Relaxed structures from a DFT study of the aqueous cleavage of the Hf-O bond of Hf(OH)3-OHf(OH)3 (a cluster model of HfO2) by HF2⁻ with NH4⁺; 3 further explicit waters, its parts already together

They can include metastable forms and fragments. Learned potentials proposed many of the starting structures.

The reactants' complex (2 F, 17 H, 2 Hf, 1 N and 10 O atoms, singlet), relaxed in B3LYP-D4 in a continuum of water:
32
pbc="F F F"
O -1.543 0.986 3.545
Hf -0.274 0.508 2.065
O 0.325 2.348 1.374
O 1.325 0.128 3.214
O 0.556 -0.475 0.329
Hf 1.925 0.146 -1.135
O 3.288 1.588 -0.797
O 3.105 -1.402 -0.927
O 1.343 -0.202 -3.035
F -1.88 1.185 -1.745
F -0.815 -2.605 -0.062
N -1.321 -1.347 -2.416
O -1.148 -1.602 2.213
O 0.525 1.919 -1.253
O -2.093 0.832 0.722
H -2.479 0.798 3.688
H 1.134 2.746 1.726
H 1.381 0.189 4.177
H 4.209 1.359 -0.607
H 3.659 -2.174 -0.789
H 1.866 -0.77 -3.619
H 0.124 -1.354 0.112
H -1.69 -0.392 -2.176
H -1.22 -1.917 -1.541
H -0.382 -1.192 -2.825
H -1.93 -1.819 -3.09
H -1.127 -2.116 1.337
H -2.048 -1.664 2.569
H -0.411 1.665 -1.525
H 0.43 2.246 -0.31
H -2.038 0.99 -0.283
H -2.799 1.399 1.065

The products' complex (2 F, 17 H, 2 Hf, 1 N and 10 O atoms, singlet), relaxed in B3LYP-D4 in a continuum of water:
32
pbc="F F F"
O 1.243 -3.767 0.023
Hf 1.209 -2.024 0.933
O -0.834 -1.791 0.823
O 2.386 -1.082 -0.448
O 1.094 0.012 1.823
Hf -1.16 2.342 -0.601
O -1.879 2.269 1.355
O -0.966 0.752 3.35
O 0.745 1.874 0.087
F -0.802 4.313 -0.634
F -3.018 2.653 -1.358
N 0.91 -0.4 -2.733
O 1.98 -2.56 2.715
O -0.457 1.965 -2.539
O -1.757 0.142 -0.636
H 1.19 -4.6 -0.451
H -1.351 -2.577 0.589
H 2.856 -0.274 -0.194
H -2.821 2.396 1.539
H -1.348 1.321 2.618
H 1.529 1.952 -0.474
H -1.606 0.035 3.473
H 0.402 0.531 -2.652
H 1.537 -0.383 -3.543
H 0.995 0.758 1.134
H 1.465 -0.614 -1.865
H -1.032 2.044 -3.314
H 2.143 -3.491 2.921
H -1.855 -0.251 -1.516
H 0.22 -1.145 -2.872
H 0.367 0.191 2.484
H -1.385 -0.591 -0.037

An intermediate (2 F, 17 H, 2 Hf, 1 N and 10 O atoms, singlet), relaxed in B3LYP-D4 in a continuum of water:
32
pbc="F F F"
O -0.437 2.148 1.882
Hf -1.485 0.532 1.151
O -2.315 1.366 -0.479
O -2.997 0.586 2.426
O 0.329 0.138 0.072
Hf 0.773 -0.396 -2.002
O 2.054 -1.736 -1.047
O 1.169 -2.661 1.31
O 1.397 -0.887 -3.86
F 2.087 1.2 -1.836
F -0.59 1.011 -2.648
N 1.242 3.175 -0.054
O -0.402 -0.928 2.55
O -0.846 -1.737 -1.896
O -2.157 -1.454 0.265
H -0.835 2.763 2.514
H -1.811 1.332 -1.316
H -3.534 0.436 3.209
H 2.562 -2.379 -1.561
H 1.531 -2.328 0.435
H 2.109 -1.45 -4.189
H 1.943 -2.935 1.824
H 1.125 0.151 0.622
H 2.052 3.642 0.365
H 0.612 2.795 0.708
H 1.568 2.41 -0.683
H -0.944 -1.415 3.19
H 0.208 -1.598 2.109
H -1.658 -1.628 -0.624
H -1.457 -1.779 -2.646
H 0.722 3.862 -0.611
H -2.016 -2.236 0.819

An intermediate (2 F, 17 H, 2 Hf, 1 N and 10 O atoms, singlet), relaxed in B3LYP-D4 in a continuum of water:
32
pbc="F F F"
O -0.811 1.589 -2.243
Hf -0.246 -0.624 -2.153
O -1.72 -1.115 -3.42
O 0.267 -2.519 -1.55
O 1.085 0.084 -0.577
Hf 1.558 -0.401 1.504
O 2.113 -1.326 3.215
O 1.816 -2.449 0.514
O -0.468 -0.834 1.728
F 3.475 -0.021 0.946
F -2.464 1.969 -0.409
N -1.328 2.482 1.943
O 1.134 -0.272 -3.57
O 1.249 1.501 2.199
O -1.751 -0.525 -0.476
H -1.127 1.91 -3.101
H -2.668 -1.276 -3.343
H -0.303 -3.288 -1.682
H 2.701 -2.082 3.341
H 1.689 -3.219 1.088
H -0.775 -1.551 2.298
H 1.209 -2.574 -0.294
H -0.334 2.13 2.006
H -1.751 2.286 0.993
H -1.344 3.49 2.123
H -1.89 2.016 2.662
H 1.723 0.725 -0.927
H 1.993 0.163 -3.493
H -1.303 -0.691 0.425
H 1.938 2.18 2.188
H -1.5 1.864 -1.544
H -2.168 0.378 -0.393
